Relaxed structures from a DFT study of interstitial Mg in ScAl7N8 (Cm)

They can include metastable forms and reference structures, such as a clean host or a free molecule. Learned potentials proposed many of the starting structures, and made any amorphous part.

A periodic cell (Al28MgN32Sc4, charge -1, net moment 1 μB), relaxed in HSE06:
65
Lattice="-5.0116 6.3218 5.4805 5.0116 6.3218 -5.4805 -5.0257 6.3218 -5.484" pbc="T T T"
Al -0.029 11.045 -8.237
N -0.697 9.423 -7.463
N -0.637 12.637 -7.394
Al -2.524 12.664 -7.304
Al -2.641 9.506 -7.212
N -2.611 15.858 -5.566
Al -4.607 16.086 -5.588
N -2.846 6.411 -5.517
N 1.931 6.361 -5.457
Sc 0.011 9.53 -5.496
N 2.077 9.458 -5.469
Al -0.269 12.506 -5.524
N -2.904 12.632 -5.469
Sc -4.946 18.841 -5.466
Al -0.001 6.376 -5.443
Al -5.028 9.499 -5.427
N -3.091 9.506 -5.401
Al -2.456 7.935 -4.521
N -0.57 7.884 -4.492
Al 2.568 7.906 -4.545
N -5.592 7.953 -4.534
N -5.594 11.029 -4.522
Al -2.541 11.08 -4.481
Al -2.756 14.251 -4.531
N -5.812 17.213 -4.46
N -0.687 11.066 -4.423
N -4.652 14.598 -4.443
N -3.115 4.697 -2.823
Al -4.988 7.901 -2.778
Al -4.961 11.063 -2.757
Al 0.001 4.807 -2.67
N 1.884 4.765 -2.677
N -3.086 7.902 -2.718
Al 0.004 7.904 -2.716
N 1.918 7.911 -2.738
N -3.073 11.042 -2.659
Al 0.042 11.067 -2.695
Al -4.719 14.223 -2.617
N -2.854 14.218 -2.588
Al -7.427 9.509 -1.963
N -5.572 9.482 -2.029
Al -2.577 6.283 -1.869
N -0.676 6.355 -1.884
N -0.589 12.614 -1.876
Al -7.418 12.712 -1.894
Al -2.399 3.202 -1.795
N -0.525 3.212 -1.797
N -0.519 9.467 -1.785
Al -2.44 12.597 -1.773
N -5.483 12.671 -1.84
Al -2.456 9.447 -1.731
N -3.398 5.98 -0.2
Sc -5.239 9.49 -0.011
Sc -0.22 6.538 0.108
N -3.099 9.464 0.067
Al -3.205 7.55 0.82
Al -2.469 4.753 0.904
Al -2.675 11.12 0.944
Al -7.407 11.164 0.887
N -5.322 7.725 0.988
N -5.533 11.222 1.032
Mg -1.447 8.963 1.436
N -3.049 4.786 2.715
Al -5.06 7.893 2.825
N -3.157 7.957 2.818

A periodic cell (Al28MgN32Sc4, charge -2), relaxed in HSE06:
65
Lattice="-5.0116 6.3218 5.4805 5.0116 6.3218 -5.4805 -5.0257 6.3218 -5.484" pbc="T T T"
Al -0.045 11.045 -8.258
N -0.704 9.424 -7.461
N -0.637 12.638 -7.376
Al -2.529 12.658 -7.294
Al -2.647 9.508 -7.221
N -2.768 6.484 -5.555
N -2.468 15.729 -5.598
Al -4.532 16.166 -5.564
N 1.875 6.366 -5.46
Sc 0.021 9.532 -5.499
N 2.083 9.457 -5.464
Al -0.249 12.502 -5.513
N -2.909 12.614 -5.457
Al -0.066 6.377 -5.446
Al -5.029 9.493 -5.424
N -3.092 9.519 -5.4
Sc -4.889 18.789 -5.443
Al 2.568 7.886 -4.554
N -5.59 7.941 -4.537
N -0.556 7.907 -4.477
Al -2.439 7.959 -4.523
N -5.586 11.039 -4.535
Al -2.528 11.076 -4.475
Al -2.725 14.228 -4.53
N -4.621 14.638 -4.451
N -0.671 11.062 -4.412
N -5.927 17.255 -4.423
N -3.121 4.692 -2.805
Al -4.983 7.897 -2.786
Al -4.947 11.069 -2.769
Al -0.042 4.807 -2.677
N 1.835 4.771 -2.652
N -3.083 7.897 -2.723
Al 0.01 7.912 -2.705
N 1.924 7.897 -2.746
N -3.061 11.039 -2.657
Al 0.055 11.055 -2.669
Al -4.721 14.237 -2.633
N -2.851 14.208 -2.58
N -5.542 9.489 -2.058
Al -7.397 9.483 -1.974
Al -2.58 6.276 -1.875
N -0.681 6.364 -1.875
Al -7.403 12.732 -1.915
N -5.475 12.676 -1.869
Al -2.407 3.202 -1.797
N -0.537 3.205 -1.791
N -0.519 9.462 -1.771
N -0.588 12.6 -1.847
Al -2.455 9.443 -1.72
Al -2.443 12.59 -1.749
N -3.378 5.999 -0.186
Sc -5.287 9.474 -0.012
Sc -0.211 6.563 0.112
N -3.122 9.455 0.066
Al -3.219 7.573 0.843
Al -7.522 11.133 0.797
Al -2.459 4.754 0.903
N -5.31 7.701 1.014
Al -2.744 11.129 0.961
N -5.582 11.216 1.025
Mg -1.431 8.996 1.372
N -3.032 4.779 2.716
Al -5.068 7.878 2.846
N -3.172 7.965 2.816

A periodic cell (Al28MgN32Sc4, charge +1, net moment 1 μB), relaxed in HSE06:
65
Lattice="-5.0116 6.3218 5.4805 5.0116 6.3218 -5.4805 -5.0257 6.3218 -5.484" pbc="T T T"
Sc 0.008 12.591 -10.906
Al -0.037 11.153 -7.932
N -0.626 9.411 -7.478
Al -2.506 9.467 -7.313
Al -2.483 12.707 -7.293
N -0.605 12.789 -7.299
N 2.003 6.358 -5.47
Al -4.982 9.481 -5.461
N -3.036 9.486 -5.473
N 2.109 9.473 -5.476
Sc 0.035 9.584 -5.525
Al 0.091 12.515 -5.494
N -2.967 12.652 -5.481
Al 0.079 6.369 -5.443
N -2.629 15.796 -5.398
Al -2.44 7.898 -4.576
Al -2.486 11.082 -4.551
Al -2.26 14.104 -4.566
N -0.57 7.847 -4.533
Al 2.567 7.938 -4.523
N -5.589 7.98 -4.529
N -5.583 10.996 -4.522
N -5.641 14.347 -4.466
N -0.639 11.153 -4.427
N -5.644 17.248 -4.416
Mg -4.078 15.837 -3.98
N -3.071 4.687 -2.815
Al -5.004 7.943 -2.776
N -3.105 7.873 -2.776
Al 0.002 7.902 -2.768
Al -5.002 11.044 -2.76
N -3.115 14.268 -2.786
Al 0.067 4.766 -2.693
N 1.958 4.771 -2.66
N 1.907 7.927 -2.719
N -3.12 11.098 -2.749
Al 0.003 11.078 -2.714
Al -5.107 14.097 -2.65
N -5.586 9.496 -1.966
Al -2.577 9.482 -1.994
Al -2.505 6.301 -1.864
N -0.626 6.329 -1.942
N -0.654 9.478 -1.892
N -0.625 12.637 -1.869
Al -2.391 3.165 -1.786
N -0.499 3.155 -1.835
Al -7.487 9.48 -1.818
Al -7.481 12.594 -1.805
N -5.569 12.567 -1.783
Al -2.503 12.657 -1.844
Al -0.917 9.489 -0.085
N -2.965 6.298 0.003
Sc -0.009 6.364 -0.007
Sc -5.066 9.452 -0.01
N -2.846 9.485 -0.025
N -7.941 12.633 0.004
Al -2.439 4.706 0.946
Al -7.253 11.163 0.904
N -5.419 7.732 1.003
Al -2.568 7.827 1.006
Al -2.551 11.142 1.023
N -5.408 11.182 0.999
N -3.087 4.728 2.768
Al -4.953 7.85 2.794
N -3.06 7.858 2.808

A periodic cell (Al28MgN32Sc4, charge -4), relaxed in HSE06:
65
Lattice="-5.0116 6.3218 5.4805 5.0116 6.3218 -5.4805 -5.0257 6.3218 -5.484" pbc="T T T"
Al 0.302 11.145 -8.173
N -0.758 9.797 -7.581
Al -2.377 12.53 -7.411
N -0.444 12.665 -7.339
Al -2.596 9.444 -7.232
Al -0.252 6.627 -5.657
N 1.693 6.592 -5.697
Sc -0.037 9.318 -5.607
N -2.779 12.489 -5.561
N -2.899 6.367 -5.481
Al -5.016 9.44 -5.486
N 2.063 9.482 -5.5
Al -0.047 12.584 -5.453
Al -4.537 15.452 -5.537
N -3.082 9.441 -5.415
Sc -4.904 12.832 -5.358
Al -2.496 14.159 -4.697
N -5.585 7.916 -4.57
Al 2.542 7.872 -4.599
N -5.599 10.957 -4.601
Al -2.41 10.999 -4.559
Al -2.446 7.887 -4.497
N -0.554 11.057 -4.514
N -4.572 17.015 -4.506
N -0.623 7.903 -4.254
N -5.902 14.38 -4.334
Al -4.961 10.948 -2.866
N 2.005 7.848 -2.765
Al -4.932 7.874 -2.806
N -3.064 11.026 -2.766
Al -0.003 11.029 -2.75
N -3.142 14.263 -2.841
N -3.051 7.916 -2.674
N 1.776 4.674 -2.649
N -2.831 4.775 -2.603
Al -0.098 4.784 -2.644
Al 0.088 7.909 -2.579
Al -5.173 14.239 -2.519
N -5.536 9.411 -2.078
Al -7.387 9.465 -1.986
N -5.65 12.383 -2.002
N -0.696 12.591 -1.931
Al -2.602 12.678 -1.928
Al -2.441 3.1 -1.828
N -0.564 3.099 -1.835
N -0.583 6.358 -1.77
Al -7.495 12.602 -1.835
Al -2.427 6.382 -1.747
Al -2.444 9.51 -1.736
N -0.525 9.526 -1.73
N -7.454 9.559 -0.129
N -3.112 6.285 0.027
Sc -5.282 9.526 -0.038
N -3.109 9.52 0.056
Sc -0.21 12.411 0.057
Al -2.459 4.715 0.902
Al -7.698 11.085 0.917
Al -3.279 11.392 0.866
N -5.571 7.765 0.995
Al -2.704 7.854 0.969
N -5.315 11.32 0.981
Mg -1.398 10.029 1.397
N -3.11 4.711 2.711
Al -5.053 7.829 2.771
N -3.177 7.854 2.815

A periodic cell (Al28MgN32Sc4, charge -3, net moment 1 μB), relaxed in HSE06:
65
Lattice="-5.0116 6.3218 5.4805 5.0116 6.3218 -5.4805 -5.0257 6.3218 -5.484" pbc="T T T"
Al 0.286 11.099 -8.155
N -0.75 9.671 -7.559
Al -2.385 12.547 -7.406
N -0.455 12.64 -7.349
Al -2.636 9.467 -7.24
N 1.682 6.611 -5.687
Al -0.231 6.54 -5.577
Sc 0.002 9.347 -5.574
N -2.772 12.484 -5.562
Al -4.538 15.445 -5.564
N -2.9 6.361 -5.48
Al -5.022 9.456 -5.46
N 2.083 9.491 -5.491
Al -0.056 12.577 -5.454
N -3.083 9.439 -5.418
Sc -4.892 12.814 -5.413
Al -2.495 14.157 -4.699
N -5.584 7.921 -4.556
Al 2.552 7.882 -4.593
N -5.596 10.986 -4.569
Al -2.492 7.884 -4.484
Al -2.419 10.998 -4.549
N -0.555 11.047 -4.508
N -4.595 16.997 -4.496
N -5.899 14.36 -4.394
N -0.653 7.89 -4.326
Al -4.942 7.888 -2.79
N 1.994 7.858 -2.771
Al -4.975 11.021 -2.826
N -3.129 14.267 -2.835
N 1.799 4.687 -2.657
N -3.06 7.92 -2.668
N -3.075 11.048 -2.749
Al 0.002 11.035 -2.743
Al -5.099 14.252 -2.66
N -2.847 4.765 -2.602
Al -0.08 4.778 -2.649
Al 0.07 7.907 -2.628
N -5.537 9.452 -2.072
Al -7.391 9.472 -1.982
N -5.652 12.533 -1.953
N -0.684 12.594 -1.914
Al -2.583 12.683 -1.913
Al -2.42 3.11 -1.822
N -0.547 3.107 -1.822
Al -2.44 6.376 -1.752
N -0.591 6.359 -1.815
N -0.525 9.513 -1.761
Al -7.526 12.609 -1.833
Al -2.451 9.515 -1.734
N -7.457 9.558 -0.126
N -3.123 6.278 0.02
Sc -5.277 9.507 -0.027
N -3.106 9.509 0.058
Sc -0.218 12.403 0.078
Al -2.452 4.732 0.906
Al -7.727 11.072 0.922
Al -3.24 11.386 0.856
N -5.571 7.752 1.004
Al -2.712 7.839 0.957
N -5.292 11.295 0.985
Mg -1.406 9.988 1.376
N -3.098 4.725 2.716
Al -5.046 7.831 2.779
N -3.168 7.866 2.816

A periodic cell (Al28MgN32Sc4, charge +1, net moment 1 μB), relaxed in HSE06:
65
Lattice="-5.0116 6.3218 5.4805 5.0116 6.3218 -5.4805 -5.0257 6.3218 -5.484" pbc="T T T"
Sc -0.008 12.624 -10.917
Al 0.015 11.037 -8.241
N -0.693 9.424 -7.483
N -0.605 12.623 -7.401
Al -2.499 12.659 -7.327
Al -2.64 9.509 -7.208
Al -4.68 15.926 -5.586
N -2.761 15.919 -5.554
N -2.95 6.357 -5.495
N 1.968 6.361 -5.465
Sc -0.019 9.5 -5.507
N 2.049 9.474 -5.477
Al -0.228 12.515 -5.543
N -2.921 12.63 -5.491
Al 0.026 6.369 -5.442
Al -5.023 9.514 -5.42
N -3.087 9.491 -5.404
Al -2.476 7.91 -4.515
N -0.592 7.858 -4.499
Al 2.547 7.933 -4.539
N -5.61 7.987 -4.514
N -5.616 11.023 -4.497
Al -2.53 11.075 -4.493
N -0.673 11.081 -4.466
Al -2.777 14.249 -4.53
N -5.678 17.199 -4.532
N -4.748 14.493 -4.427
N -3.091 4.705 -2.778
Al -4.984 7.914 -2.756
N 1.932 4.75 -2.721
Al 0.03 4.802 -2.69
N -3.08 7.91 -2.707
Al 0.012 7.9 -2.731
N 1.92 7.911 -2.735
N -3.069 11.044 -2.668
Al -4.968 11.062 -2.743
Al 0.035 11.08 -2.75
Al -4.716 14.196 -2.59
N -2.85 14.226 -2.606
Al -7.457 9.515 -1.955
N -5.599 9.486 -2.003
Al -2.55 6.299 -1.854
N -0.651 6.351 -1.9
N -0.566 12.611 -1.877
Al -7.442 12.684 -1.86
Al -2.385 3.205 -1.787
N -0.498 3.211 -1.793
Al -2.443 9.457 -1.756
N -0.495 9.492 -1.796
Al -2.429 12.6 -1.794
N -5.505 12.662 -1.818
N -3.301 6.091 -0.133
Sc -5.225 9.53 -0.022
Sc -0.118 6.439 0.06
N -3.049 9.445 0.075
Al -3.335 7.658 0.836
Al -2.488 4.738 0.916
Al -2.61 11.125 0.912
Al -7.402 11.168 0.946
N -5.347 7.758 0.97
N -5.541 11.224 1.025
Mg -1.47 8.974 1.532
N -3.069 4.79 2.726
Al -5.071 7.898 2.825
N -3.114 7.939 2.764

A periodic cell (Al28MgN32Sc4), relaxed in HSE06:
65
Lattice="-5.0116 6.3218 5.4805 5.0116 6.3218 -5.4805 -5.0257 6.3218 -5.484" pbc="T T T"
Al -0.024 11.043 -8.235
N -0.697 9.421 -7.465
N -0.611 12.628 -7.368
Al -2.507 12.658 -7.307
Al -2.637 9.508 -7.207
N -2.633 15.846 -5.554
Al -4.632 16.077 -5.592
N -2.861 6.41 -5.514
N 1.928 6.361 -5.469
Sc -0.004 9.502 -5.496
N 2.065 9.468 -5.479
Al -0.206 12.505 -5.523
N -2.937 12.625 -5.473
Sc -4.958 18.84 -5.464
Al -0.005 6.373 -5.449
Al -5.025 9.493 -5.419
N -3.086 9.501 -5.402
Al -2.461 7.93 -4.516
N -0.576 7.871 -4.488
Al 2.565 7.909 -4.55
N -5.595 7.951 -4.529
N -5.602 11.027 -4.516
Al -2.522 11.077 -4.485
Al -2.794 14.247 -4.533
N -4.726 14.561 -4.453
N -5.813 17.213 -4.456
N -0.659 11.076 -4.444
N -3.113 4.704 -2.8
Al -4.985 7.901 -2.774
Al -4.959 11.061 -2.757
Al 0.007 4.801 -2.681
N 1.892 4.758 -2.683
N -3.085 7.904 -2.714
Al 0.012 7.902 -2.721
N 1.926 7.902 -2.739
N -3.067 11.041 -2.667
Al 0.048 11.066 -2.698
Al -4.724 14.216 -2.612
N -2.861 14.222 -2.607
Al -7.437 9.502 -1.963
N -5.578 9.483 -2.028
Al -2.559 6.294 -1.869
N -0.664 6.351 -1.893
N -0.585 12.616 -1.882
Al -7.424 12.691 -1.872
Al -2.395 3.201 -1.799
N -0.512 3.204 -1.795
N -0.52 9.466 -1.794
Al -2.44 12.6 -1.783
N -5.494 12.667 -1.847
Al -2.454 9.45 -1.747
N -3.278 6.094 -0.134
Sc -5.285 9.506 -0.023
Sc -0.134 6.478 0.068
N -3.08 9.439 0.073
Al -3.342 7.669 0.844
Al -2.471 4.733 0.91
Al -2.673 11.13 0.938
Al -7.424 11.165 0.897
N -5.31 7.734 0.985
N -5.543 11.222 1.026
Mg -1.463 9 1.484
N -3.046 4.784 2.716
Al -5.068 7.89 2.834
N -3.113 7.944 2.768

A periodic cell (Al28MgN32Sc4, charge +2), relaxed in DD-RSH-CAM:
65
Lattice="-5.0116 6.3218 5.4805 5.0116 6.3218 -5.4805 -5.0257 6.3218 -5.484" pbc="T T T"
Al -0.1 11.158 -8.118
N -0.592 9.482 -7.436
Al -2.501 9.482 -7.303
Al -2.461 12.692 -7.281
N -0.549 12.705 -7.263
N 1.999 6.36 -5.479
N -3.024 9.482 -5.466
Sc 0.01 9.482 -5.471
N 2.071 9.482 -5.48
Sc -5.012 12.686 -5.471
N -2.939 12.657 -5.474
Sc -5.012 18.922 -5.471
Al 0.078 6.355 -5.438
Al -4.981 9.482 -5.445
N -2.605 15.804 -5.392
Al -2.46 7.883 -4.565
Al -2.46 11.081 -4.565
Al -2.254 14.113 -4.557
N -0.581 7.819 -4.505
Al 2.567 7.939 -4.525
N -5.594 7.967 -4.519
N -5.594 10.997 -4.519
N -0.581 11.145 -4.505
N -5.65 14.36 -4.457
N -5.65 17.248 -4.457
Mg -4.058 15.804 -4.019
N -3.124 4.688 -2.793
Al -4.996 7.923 -2.766
N -3.107 7.868 -2.772
Al -4.996 11.041 -2.766
N -3.107 11.096 -2.772
N -3.124 14.276 -2.793
Al 0.07 4.772 -2.675
N 1.97 4.773 -2.668
Al 0.014 7.886 -2.741
N 1.931 7.914 -2.708
Al 0.014 11.078 -2.741
Al -5.112 14.127 -2.638
N -5.576 9.482 -1.967
Al -2.582 9.482 -2.006
Al -2.511 6.307 -1.859
N -0.631 6.327 -1.913
N -0.657 9.482 -1.911
N -0.631 12.637 -1.913
Al -2.511 12.657 -1.859
Al -2.4 3.16 -1.787
N -0.505 3.16 -1.819
Al -7.478 9.482 -1.813
Al -7.472 12.594 -1.8
N -5.56 12.581 -1.782
Al -0.938 9.482 -0.104
Al -4.934 6.288 0.042
N -3.012 6.282 0.001
Sc -5.075 9.482 -0.006
N -2.853 9.482 -0.033
N -7.95 12.629 0.006
Al -7.265 11.173 0.924
Al -2.444 4.703 0.955
N -5.421 7.771 1.024
Al -2.57 7.825 1.002
Al -2.57 11.139 1.003
N -5.421 11.194 1.024
N -3.081 4.729 2.773
Al -4.941 7.87 2.805
N -3.042 7.869 2.812

A periodic cell (Al28MgN32Sc4, charge +1, net moment 1 μB), relaxed in DD-RSH-CAM:
65
Lattice="-5.0116 6.3218 5.4805 5.0116 6.3218 -5.4805 -5.0257 6.3218 -5.484" pbc="T T T"
Sc -0.008 12.626 -10.92
Al 0.017 11.041 -8.24
N -0.691 9.427 -7.484
N -0.605 12.622 -7.39
Al -2.496 12.659 -7.322
Al -2.641 9.508 -7.208
Al -4.691 15.922 -5.59
N -2.777 15.917 -5.553
N -2.949 6.355 -5.487
N 1.969 6.359 -5.465
Sc -0.022 9.499 -5.505
N 2.049 9.469 -5.476
Al -0.196 12.522 -5.54
N -2.944 12.635 -5.487
Al 0.025 6.367 -5.439
Al -5.021 9.51 -5.418
N -3.084 9.494 -5.407
Al -2.475 7.911 -4.514
N -0.593 7.854 -4.496
Al 2.549 7.931 -4.538
N -5.61 7.988 -4.509
N -5.619 11.014 -4.497
Al -2.526 11.08 -4.495
N -0.672 11.091 -4.473
Al -2.826 14.255 -4.532
N -5.674 17.203 -4.531
N -4.767 14.49 -4.433
N -3.09 4.704 -2.776
Al -4.986 7.915 -2.752
Al 0.033 11.086 -2.755
N 1.928 4.749 -2.719
Al 0.026 4.8 -2.696
N -3.082 7.91 -2.707
Al 0.015 7.899 -2.731
N 1.923 7.909 -2.735
N -3.07 11.048 -2.673
Al -4.967 11.058 -2.745
Al -4.731 14.193 -2.596
N -2.871 14.225 -2.612
Al -7.46 9.515 -1.95
N -5.604 9.487 -2.001
Al -2.55 6.298 -1.858
N -0.651 6.349 -1.906
N -0.574 12.615 -1.884
Al -7.44 12.682 -1.853
Al -2.388 3.197 -1.788
N -0.502 3.206 -1.794
Al -2.441 9.461 -1.762
N -0.495 9.496 -1.803
Al -2.434 12.605 -1.799
N -5.506 12.658 -1.816
N -3.283 6.092 -0.133
Sc -5.21 9.52 -0.019
Sc -0.13 6.434 0.06
N -3.036 9.454 0.073
Al -3.309 7.657 0.841
Al -2.489 4.732 0.916
Al -2.608 11.13 0.915
Al -7.405 11.163 0.946
N -5.296 7.753 0.973
N -5.546 11.219 1.021
Mg -1.465 8.997 1.54
N -3.069 4.789 2.726
Al -5.052 7.896 2.823
N -3.106 7.937 2.776

A periodic cell (Al28MgN32Sc4), relaxed in DD-RSH-CAM:
65
Lattice="-5.0116 6.3218 5.4805 5.0116 6.3218 -5.4805 -5.0257 6.3218 -5.484" pbc="T T T"
Al 0.014 11.051 -8.234
N -0.698 9.429 -7.485
N -0.631 12.636 -7.412
Al -2.515 12.658 -7.323
Al -2.659 9.497 -7.226
Al -4.647 15.928 -5.584
N -2.759 15.954 -5.579
N -2.939 6.363 -5.5
Sc -0.014 9.526 -5.507
N 2.056 9.472 -5.467
N -2.916 12.621 -5.496
Al -0.302 12.553 -5.515
Sc -5.01 6.309 -5.445
Al 0.027 6.365 -5.436
N 1.971 6.353 -5.45
Al -5.027 9.516 -5.428
N -3.092 9.486 -5.414
Al -2.471 7.913 -4.521
N -0.587 7.866 -4.501
Al 2.547 7.933 -4.536
N -5.612 7.99 -4.517
N -5.607 11.019 -4.503
Al -2.55 11.076 -4.497
Al -2.685 14.248 -4.52
N -5.67 17.208 -4.532
N -0.701 11.079 -4.45
N -4.646 14.532 -4.409
N -3.089 4.703 -2.788
Al -4.993 7.917 -2.758
Al 0.028 11.08 -2.751
Al 0.019 4.805 -2.683
N 1.918 4.751 -2.72
N -3.086 7.907 -2.712
Al 0.006 7.899 -2.726
N 1.913 7.917 -2.735
N -3.076 11.042 -2.663
Al -4.972 11.058 -2.741
Al -4.702 14.196 -2.594
N -2.857 14.218 -2.559
Al -7.45 9.524 -1.952
N -5.596 9.484 -1.995
N -0.66 6.351 -1.89
N -0.57 12.607 -1.879
Al -7.44 12.697 -1.882
Al -2.387 3.197 -1.781
N -0.507 3.211 -1.796
Al -2.566 6.292 -1.848
N -0.492 9.492 -1.79
Al -2.43 12.597 -1.783
N -5.5 12.663 -1.813
Al -2.441 9.453 -1.746
N -3.434 6.016 -0.173
Sc -5.181 9.499 0
Sc -0.166 6.5 0.104
N -3.051 9.449 0.076
Al -3.015 7.52 0.785
Al -2.485 4.751 0.909
Al -2.611 11.114 0.919
Al -7.392 11.166 0.932
N -5.578 7.779 0.986
N -5.537 11.218 1.026
Mg -1.401 8.991 1.523
N -3.073 4.79 2.716
Al -5.077 7.895 2.781
N -3.159 7.937 2.766

A periodic cell (Al28MgN32Sc4, charge -1, net moment 1 μB), relaxed in DD-RSH-CAM:
65
Lattice="-5.0116 6.3218 5.4805 5.0116 6.3218 -5.4805 -5.0257 6.3218 -5.484" pbc="T T T"
Al -0.028 11.046 -8.234
N -0.696 9.425 -7.465
N -0.637 12.638 -7.389
Al -2.52 12.664 -7.302
Al -2.642 9.506 -7.214
N -2.612 15.857 -5.562
Al -4.61 16.08 -5.591
N -2.851 6.408 -5.513
N 1.934 6.362 -5.455
Sc 0.009 9.526 -5.495
N 2.075 9.457 -5.471
Al -0.257 12.508 -5.521
N -2.907 12.634 -5.468
Sc -4.949 18.843 -5.469
Al 0.002 6.372 -5.439
Al -5.027 9.498 -5.427
N -3.089 9.506 -5.402
Al -2.456 7.932 -4.521
N -0.572 7.879 -4.492
Al 2.568 7.909 -4.545
N -5.593 7.952 -4.534
N -5.594 11.026 -4.522
Al -2.535 11.081 -4.483
Al -2.77 14.253 -4.531
N -5.807 17.215 -4.456
N -0.685 11.068 -4.428
N -4.658 14.596 -4.446
N -3.115 4.698 -2.819
Al -4.991 7.904 -2.779
Al -4.963 11.06 -2.758
Al 0 4.806 -2.672
N 1.882 4.766 -2.677
N -3.091 7.901 -2.719
Al 0.003 7.902 -2.719
N 1.918 7.911 -2.736
N -3.075 11.044 -2.664
Al 0.04 11.071 -2.696
Al -4.725 14.222 -2.622
N -2.866 14.219 -2.588
Al -7.429 9.51 -1.958
N -5.576 9.482 -2.028
Al -2.577 6.284 -1.867
N -0.674 6.353 -1.885
N -0.595 12.617 -1.879
Al -7.416 12.71 -1.891
Al -2.398 3.198 -1.795
N -0.527 3.209 -1.798
N -0.519 9.466 -1.792
Al -2.445 12.601 -1.776
N -5.482 12.669 -1.837
Al -2.456 9.449 -1.734
N -3.391 5.987 -0.194
Sc -5.237 9.489 -0.009
Sc -0.21 6.532 0.105
N -3.095 9.472 0.066
Al -3.2 7.554 0.823
Al -2.469 4.749 0.903
Al -2.668 11.124 0.946
Al -7.407 11.162 0.889
N -5.31 7.725 0.987
N -5.537 11.22 1.032
Mg -1.442 8.973 1.435
N -3.051 4.785 2.713
Al -5.056 7.89 2.822
N -3.157 7.955 2.823

A periodic cell (Al28MgN32Sc4, charge -2), relaxed in DD-RSH-CAM:
65
Lattice="-5.0116 6.3218 5.4805 5.0116 6.3218 -5.4805 -5.0257 6.3218 -5.484" pbc="T T T"
Al -0.045 11.054 -8.249
N -0.703 9.433 -7.461
N -0.634 12.641 -7.353
Al -2.53 12.659 -7.276
Al -2.645 9.514 -7.21
N -2.466 15.713 -5.584
Al -4.552 16.163 -5.585
N 1.877 6.373 -5.465
N -2.781 6.473 -5.541
N 2.077 9.446 -5.471
Sc 0.014 9.525 -5.497
Al -0.179 12.497 -5.513
Sc -4.895 18.795 -5.451
Al -0.055 6.37 -5.443
Al -5.026 9.491 -5.425
N -3.086 9.523 -5.393
N -2.967 12.622 -5.45
Al 2.568 7.887 -4.553
N -5.593 7.945 -4.533
N -0.562 7.897 -4.481
Al -2.442 7.952 -4.521
N -5.594 11.027 -4.53
Al -2.527 11.092 -4.48
Al -2.827 14.236 -4.537
N -4.662 14.649 -4.462
N -0.668 11.076 -4.426
N -5.923 17.282 -4.407
N -3.123 4.689 -2.814
Al -4.985 7.901 -2.784
Al -4.949 11.064 -2.769
Al -0.038 4.803 -2.68
N -3.088 7.897 -2.721
Al 0.011 7.908 -2.713
N 1.927 7.896 -2.743
N -3.064 11.045 -2.666
Al 0.052 11.062 -2.672
N 1.837 4.773 -2.65
Al -4.75 14.238 -2.636
N -2.882 14.206 -2.596
Al -7.395 9.48 -1.962
N -5.542 9.488 -2.05
Al -2.572 6.27 -1.893
N -0.681 6.361 -1.888
N -0.597 12.609 -1.857
Al -7.402 12.726 -1.898
N -5.479 12.672 -1.863
Al -2.411 3.191 -1.806
N -0.541 3.198 -1.796
N -0.526 9.461 -1.793
Al -2.449 12.598 -1.763
Al -2.459 9.452 -1.724
N -3.325 5.989 -0.196
Sc -5.271 9.457 -0.004
Sc -0.247 6.555 0.109
N -3.105 9.483 0.061
Al -7.515 11.123 0.799
Al -2.457 4.728 0.903
Al -3.194 7.565 0.857
N -5.188 7.683 1.007
Al -2.734 11.146 0.96
N -5.581 11.209 1.022
Mg -1.442 9.032 1.382
N -3.032 4.773 2.713
Al -5.037 7.875 2.84
N -3.154 7.967 2.855

A periodic cell (Al28MgN32Sc4, charge -3, net moment 1 μB), relaxed in DD-RSH-CAM:
65
Lattice="-5.0116 6.3218 5.4805 5.0116 6.3218 -5.4805 -5.0257 6.3218 -5.484" pbc="T T T"
Al 0.269 11.102 -8.166
N -0.757 9.676 -7.563
Al -2.385 12.552 -7.396
N -0.456 12.643 -7.345
Al -2.643 9.474 -7.245
N 1.709 6.601 -5.681
Al -0.19 6.54 -5.578
Sc -0.001 9.354 -5.582
N -2.782 12.488 -5.553
Al -4.543 15.443 -5.576
N -2.929 6.357 -5.476
Al -5.015 9.457 -5.463
N 2.08 9.495 -5.49
Al -0.048 12.581 -5.451
N -3.072 9.435 -5.418
Sc -4.898 12.816 -5.419
Al -2.492 14.16 -4.693
N -5.583 7.929 -4.556
Al 2.554 7.891 -4.594
N -5.593 10.987 -4.572
Al -2.491 7.875 -4.484
Al -2.421 11.003 -4.547
N -0.557 11.053 -4.509
N -4.598 16.988 -4.508
N -5.898 14.346 -4.371
N -0.652 7.884 -4.34
Al -4.944 7.892 -2.789
N 1.991 7.86 -2.775
Al -4.98 11.021 -2.825
N -3.126 14.267 -2.832
Al -0.071 4.785 -2.656
N -3.064 7.913 -2.672
N -3.079 11.048 -2.749
Al 0.003 11.037 -2.745
N 1.796 4.697 -2.637
N -2.868 4.763 -2.609
Al 0.064 7.906 -2.638
Al -5.094 14.249 -2.637
N -5.538 9.452 -2.073
Al -7.387 9.472 -1.981
N -5.658 12.526 -1.939
N -0.685 12.594 -1.917
Al -2.584 12.684 -1.914
Al -2.424 3.116 -1.822
N -0.551 3.113 -1.825
Al -2.447 6.367 -1.757
N -0.602 6.36 -1.825
N -0.529 9.512 -1.776
Al -7.529 12.608 -1.826
Al -2.453 9.51 -1.737
N -7.452 9.563 -0.122
N -3.12 6.278 0.023
Sc -5.268 9.512 -0.026
N -3.092 9.5 0.059
Sc -0.227 12.407 0.077
Al -2.451 4.731 0.906
Al -7.757 11.065 0.917
Al -3.221 11.388 0.872
N -5.572 7.751 1.002
Al -2.708 7.833 0.963
N -5.253 11.302 0.982
Mg -1.39 9.965 1.376
N -3.097 4.725 2.717
Al -5.05 7.831 2.777
N -3.173 7.867 2.819
